Relaxed structures from a DFT study of SiCH3 adsorbed on Si-terminated CoSi2(111) precovered with 16.1 Si per nm²

They can include metastable forms and reference structures, such as a clean host or a free molecule. Learned potentials proposed many of the starting structures, and made any amorphous part.

A slab (CCo36H3Si91), relaxed in rev-vdW-DF2 with the first 54 atoms held:
131
Lattice="11.3475 0 0 -5.6737 9.8272 0 0 0 30" pbc="T T F"
Si 0 2.184 6
Si 3.783 2.184 6
Si 7.565 2.184 6
Si -1.891 5.46 6
Si 1.891 5.46 6
Si 5.674 5.46 6
Si -3.782 8.735 6
Si 0 8.735 6
Si 3.783 8.735 6
Co 1.891 1.092 6.772
Co 5.674 1.092 6.772
Co 9.456 1.092 6.772
Co 0 4.368 6.772
Co 3.783 4.368 6.772
Co 7.565 4.368 6.772
Co -1.891 7.643 6.772
Co 1.891 7.643 6.772
Co 5.674 7.643 6.772
Si 0 0 7.544
Si 3.783 0 7.544
Si 7.565 0 7.544
Si -1.891 3.276 7.544
Si 1.891 3.276 7.544
Si 5.674 3.276 7.544
Si -3.783 6.552 7.544
Si 0 6.552 7.544
Si 3.783 6.552 7.544
Si 1.891 1.092 9.088
Si 5.674 1.092 9.088
Si 9.456 1.092 9.088
Si 0 4.368 9.088
Si 3.783 4.368 9.088
Si 7.565 4.368 9.088
Si -1.891 7.643 9.088
Si 1.891 7.643 9.088
Si 5.674 7.643 9.088
Co 0 0 9.861
Co 3.783 0 9.861
Co 7.565 0 9.861
Co -1.891 3.276 9.861
Co 1.891 3.276 9.861
Co 5.674 3.276 9.861
Co -3.783 6.552 9.861
Co 0 6.552 9.861
Co 3.783 6.552 9.861
Si 0 2.184 10.633
Si 3.783 2.184 10.633
Si 7.565 2.184 10.633
Si -1.891 5.46 10.633
Si 1.891 5.46 10.633
Si 5.674 5.46 10.633
Si -3.782 8.735 10.633
Si 0 8.735 10.633
Si 3.783 8.735 10.633
Si 0.04 0 12.183
Si 3.783 0 12.183
Si 7.586 -0.001 12.18
Si 1.911 3.241 12.183
Si -1.872 3.265 12.183
Si 5.693 3.265 12.184
Si -3.764 6.54 12.184
Si 0.011 6.534 12.18
Si 3.811 6.535 12.182
Co 1.911 5.421 12.92
Co -0.004 8.738 12.922
Co 3.826 8.738 12.92
Co 0.015 2.175 12.968
Co 3.803 2.175 12.97
Co 7.583 2.172 12.958
Co 5.691 5.45 12.958
Co -1.872 5.45 12.958
Co -3.765 8.721 12.97
Si 1.908 7.634 13.581
Si 1.906 1.083 13.735
Si 5.685 1.092 13.727
Si 9.475 1.091 13.727
Si 0.01 4.352 13.727
Si 3.804 4.352 13.726
Si 7.58 4.359 13.71
Si -1.886 7.634 13.727
Si 5.698 7.633 13.727
Si 7.573 2.204 15.248
Si -1.905 5.442 15.248
Si 1.899 5.403 15.192
Si 5.702 5.443 15.248
Si -0.037 8.757 15.193
Si 3.835 8.757 15.192
Si 0.003 2.182 15.273
Si 3.794 2.182 15.272
Si -3.775 8.726 15.272
Co 1.898 7.64 15.843
Co 1.898 1.088 16.083
Co 5.688 1.081 16.116
Co 9.455 1.08 16.117
Co 0.01 4.375 16.117
Co 3.787 4.374 16.117
Co 7.571 4.364 16.073
Co -1.875 7.636 16.116
Co 5.67 7.636 16.117
Si 0.03 6.561 16.571
Si 3.763 6.562 16.568
Si 1.898 9.796 16.571
Si -1.89 3.275 16.802
Si 1.897 3.27 16.819
Si 5.686 3.275 16.801
Si -3.776 6.541 16.801
Si -5.665 9.825 16.819
Si -1.887 9.824 16.82
Si 1.896 7.64 18.017
Si 1.896 1.089 18.405
Si 7.571 4.364 18.396
Si 5.651 1.071 18.453
Si 9.491 1.069 18.455
Si 0.037 4.349 18.455
Si 3.757 4.348 18.453
Si -1.885 7.673 18.453
Si 5.678 7.675 18.453
Si 0.125 6.615 19.335
Si 3.668 6.617 19.334
Si 1.899 9.686 19.335
Si 9.454 3.277 19.45
Si 0.041 0.015 19.495
Si 3.755 0.015 19.492
Si 1.898 3.232 19.495
Si 5.689 3.277 19.454
Si 7.571 6.537 19.454
Si 1.896 7.64 20.691
C 1.889 7.642 22.575
H 0.99 8.158 22.944
H 1.889 6.608 22.951
H 2.782 8.162 22.953

A slab (CCo36H3Si91), relaxed in rev-vdW-DF2 with the first 54 atoms held:
131
Lattice="11.3475 0 0 -5.6737 9.8272 0 0 0 30" pbc="T T F"
Si 0 2.184 6
Si 3.783 2.184 6
Si 7.565 2.184 6
Si -1.891 5.46 6
Si 1.891 5.46 6
Si 5.674 5.46 6
Si -3.782 8.735 6
Si 0 8.735 6
Si 3.783 8.735 6
Co 1.891 1.092 6.772
Co 5.674 1.092 6.772
Co 9.456 1.092 6.772
Co 0 4.368 6.772
Co 3.783 4.368 6.772
Co 7.565 4.368 6.772
Co -1.891 7.643 6.772
Co 1.891 7.643 6.772
Co 5.674 7.643 6.772
Si 0 0 7.544
Si 3.783 0 7.544
Si 7.565 0 7.544
Si -1.891 3.276 7.544
Si 1.891 3.276 7.544
Si 5.674 3.276 7.544
Si -3.783 6.552 7.544
Si 0 6.552 7.544
Si 3.783 6.552 7.544
Si 1.891 1.092 9.088
Si 5.674 1.092 9.088
Si 9.456 1.092 9.088
Si 0 4.368 9.088
Si 3.783 4.368 9.088
Si 7.565 4.368 9.088
Si -1.891 7.643 9.088
Si 1.891 7.643 9.088
Si 5.674 7.643 9.088
Co 0 0 9.861
Co 3.783 0 9.861
Co 7.565 0 9.861
Co -1.891 3.276 9.861
Co 1.891 3.276 9.861
Co 5.674 3.276 9.861
Co -3.783 6.552 9.861
Co 0 6.552 9.861
Co 3.783 6.552 9.861
Si 0 2.184 10.633
Si 3.783 2.184 10.633
Si 7.565 2.184 10.633
Si -1.891 5.46 10.633
Si 1.891 5.46 10.633
Si 5.674 5.46 10.633
Si -3.782 8.735 10.633
Si 0 8.735 10.633
Si 3.783 8.735 10.633
Si 3.805 0.006 12.185
Si -1.871 3.262 12.183
Si 1.927 3.255 12.187
Si 5.679 3.253 12.185
Si -3.764 6.541 12.183
Si 0.022 6.541 12.183
Si 3.803 6.526 12.181
Si -5.641 9.822 12.181
Si 1.902 9.821 12.178
Co 0.034 2.174 12.945
Co 7.569 2.174 12.947
Co -1.871 5.448 12.946
Co 1.917 5.435 12.945
Co 5.687 5.433 12.947
Co -3.753 8.737 12.947
Co 0.011 8.737 12.947
Co 3.803 8.723 12.905
Co 3.8 2.174 13.016
Si 9.472 1.088 13.666
Si 0.016 4.358 13.707
Si 7.582 4.359 13.708
Si -1.875 7.633 13.708
Si 1.902 7.632 13.666
Si 5.696 7.631 13.664
Si 1.907 1.083 13.761
Si 5.687 1.084 13.761
Si 3.798 4.358 13.761
Si 0.027 2.199 15.233
Si 7.558 2.199 15.234
Si 1.892 5.429 15.233
Si 5.692 5.429 15.235
Si -1.881 5.454 15.238
Si -3.746 8.735 15.235
Si -0.017 8.733 15.234
Si 3.793 8.729 15.163
Si 3.791 2.179 15.327
Co 9.466 1.092 15.992
Co 1.896 7.635 15.992
Co 5.687 7.636 15.99
Co 0.012 4.361 16.067
Co 7.572 4.362 16.069
Co -1.883 7.64 16.069
Co 1.874 1.071 16.176
Co 5.707 1.073 16.171
Co 3.792 4.393 16.176
Si 3.791 6.591 16.629
Si 1.937 9.801 16.624
Si 5.643 9.8 16.629
Si -1.882 3.275 16.744
Si -3.772 6.546 16.743
Si 0.005 6.544 16.744
Si 1.887 3.279 16.838
Si 5.696 3.278 16.839
Si -1.882 9.807 16.839
Si 9.465 1.135 18.261
Si 1.857 7.614 18.261
Si 5.716 7.619 18.257
Si 0.001 4.366 18.389
Si 7.573 4.367 18.39
Si -1.887 7.636 18.39
Si 1.913 1.098 18.514
Si 5.67 1.094 18.512
Si 3.788 4.345 18.514
Si 2.002 9.763 19.348
Si -1.884 3.264 19.418
Si 0.014 6.55 19.418
Si 7.557 6.555 19.418
Si 3.788 6.656 19.355
Si 5.586 9.77 19.355
Si 1.864 3.291 19.497
Si 5.714 3.288 19.496
Si -1.882 9.785 19.496
Si 3.797 8.727 20.662
C 3.799 8.725 22.542
H 2.901 8.214 22.919
H 4.691 8.203 22.918
H 3.806 9.759 22.919

A slab (CCo36H3Si91), relaxed in rev-vdW-DF2 with the first 54 atoms held:
131
Lattice="11.3475 0 0 -5.6737 9.8272 0 0 0 30" pbc="T T F"
Si 0 2.184 6
Si 3.783 2.184 6
Si 7.565 2.184 6
Si -1.891 5.46 6
Si 1.891 5.46 6
Si 5.674 5.46 6
Si -3.782 8.735 6
Si 0 8.735 6
Si 3.783 8.735 6
Co 1.891 1.092 6.772
Co 5.674 1.092 6.772
Co 9.456 1.092 6.772
Co 0 4.368 6.772
Co 3.783 4.368 6.772
Co 7.565 4.368 6.772
Co -1.891 7.643 6.772
Co 1.891 7.643 6.772
Co 5.674 7.643 6.772
Si 0 0 7.544
Si 3.783 0 7.544
Si 7.565 0 7.544
Si -1.891 3.276 7.544
Si 1.891 3.276 7.544
Si 5.674 3.276 7.544
Si -3.783 6.552 7.544
Si 0 6.552 7.544
Si 3.783 6.552 7.544
Si 1.891 1.092 9.088
Si 5.674 1.092 9.088
Si 9.456 1.092 9.088
Si 0 4.368 9.088
Si 3.783 4.368 9.088
Si 7.565 4.368 9.088
Si -1.891 7.643 9.088
Si 1.891 7.643 9.088
Si 5.674 7.643 9.088
Co 0 0 9.861
Co 3.783 0 9.861
Co 7.565 0 9.861
Co -1.891 3.276 9.861
Co 1.891 3.276 9.861
Co 5.674 3.276 9.861
Co -3.783 6.552 9.861
Co 0 6.552 9.861
Co 3.783 6.552 9.861
Si 0 2.184 10.633
Si 3.783 2.184 10.633
Si 7.565 2.184 10.633
Si -1.891 5.46 10.633
Si 1.891 5.46 10.633
Si 5.674 5.46 10.633
Si -3.782 8.735 10.633
Si 0 8.735 10.633
Si 3.783 8.735 10.633
Si -1.869 3.265 12.183
Si 1.912 3.25 12.181
Si 5.692 3.265 12.183
Si 0.011 6.545 12.178
Si 3.815 6.546 12.181
Si -3.76 6.558 12.185
Si -5.638 9.807 12.187
Si -1.886 9.804 12.185
Si 1.912 9.813 12.183
Co 0.026 2.159 12.945
Co 3.796 2.157 12.947
Co 7.585 2.172 12.946
Co 1.912 5.447 12.905
Co -1.88 5.461 12.947
Co 5.703 5.461 12.947
Co 0.004 8.725 12.947
Co 3.817 8.725 12.945
Co -3.765 8.726 13.016
Si 5.691 1.083 13.708
Si 9.473 1.083 13.707
Si 0.011 4.356 13.666
Si 3.805 4.355 13.663
Si 7.581 4.358 13.708
Si 1.907 7.64 13.666
Si 1.907 1.083 13.761
Si -1.877 7.636 13.761
Si 5.69 7.634 13.761
Si 0 2.153 15.234
Si 3.801 2.153 15.235
Si 7.575 2.178 15.238
Si -1.908 5.458 15.234
Si 1.901 5.454 15.163
Si 5.71 5.459 15.235
Si -0.007 8.751 15.234
Si 3.809 8.751 15.233
Si -3.774 8.731 15.327
Co 0.005 4.36 15.993
Co 3.796 4.36 15.989
Co 1.901 7.643 15.992
Co 5.681 1.086 16.069
Co 9.468 1.085 16.067
Co 7.574 4.365 16.069
Co 1.901 1.117 16.176
Co -1.858 7.624 16.171
Co 5.657 7.622 16.176
Si 1.899 3.316 16.628
Si 0.046 6.525 16.623
Si 3.752 6.525 16.628
Si 7.575 -0.001 16.744
Si -1.886 3.268 16.744
Si 5.684 3.27 16.743
Si 3.804 0.002 16.839
Si 11.343 0.003 16.838
Si 7.574 6.531 16.839
Si -0.033 4.338 18.261
Si 3.826 4.343 18.256
Si 1.901 7.686 18.261
Si 5.683 1.091 18.39
Si 9.458 1.09 18.39
Si 7.57 4.36 18.39
Si 1.897 1.069 18.514
Si -1.894 7.645 18.512
Si 5.696 7.649 18.514
Si 0.111 6.487 19.348
Si -1.877 3.274 19.418
Si 5.667 3.279 19.418
Si 1.898 3.38 19.354
Si 3.695 6.493 19.355
Si 1.9 9.815 19.418
Si 3.824 0.012 19.495
Si 11.321 0.015 19.497
Si 7.574 6.509 19.495
Si 1.906 5.45 20.662
C 1.912 5.449 22.542
H 1.017 4.932 22.92
H 2.808 4.931 22.915
H 1.914 6.483 22.918
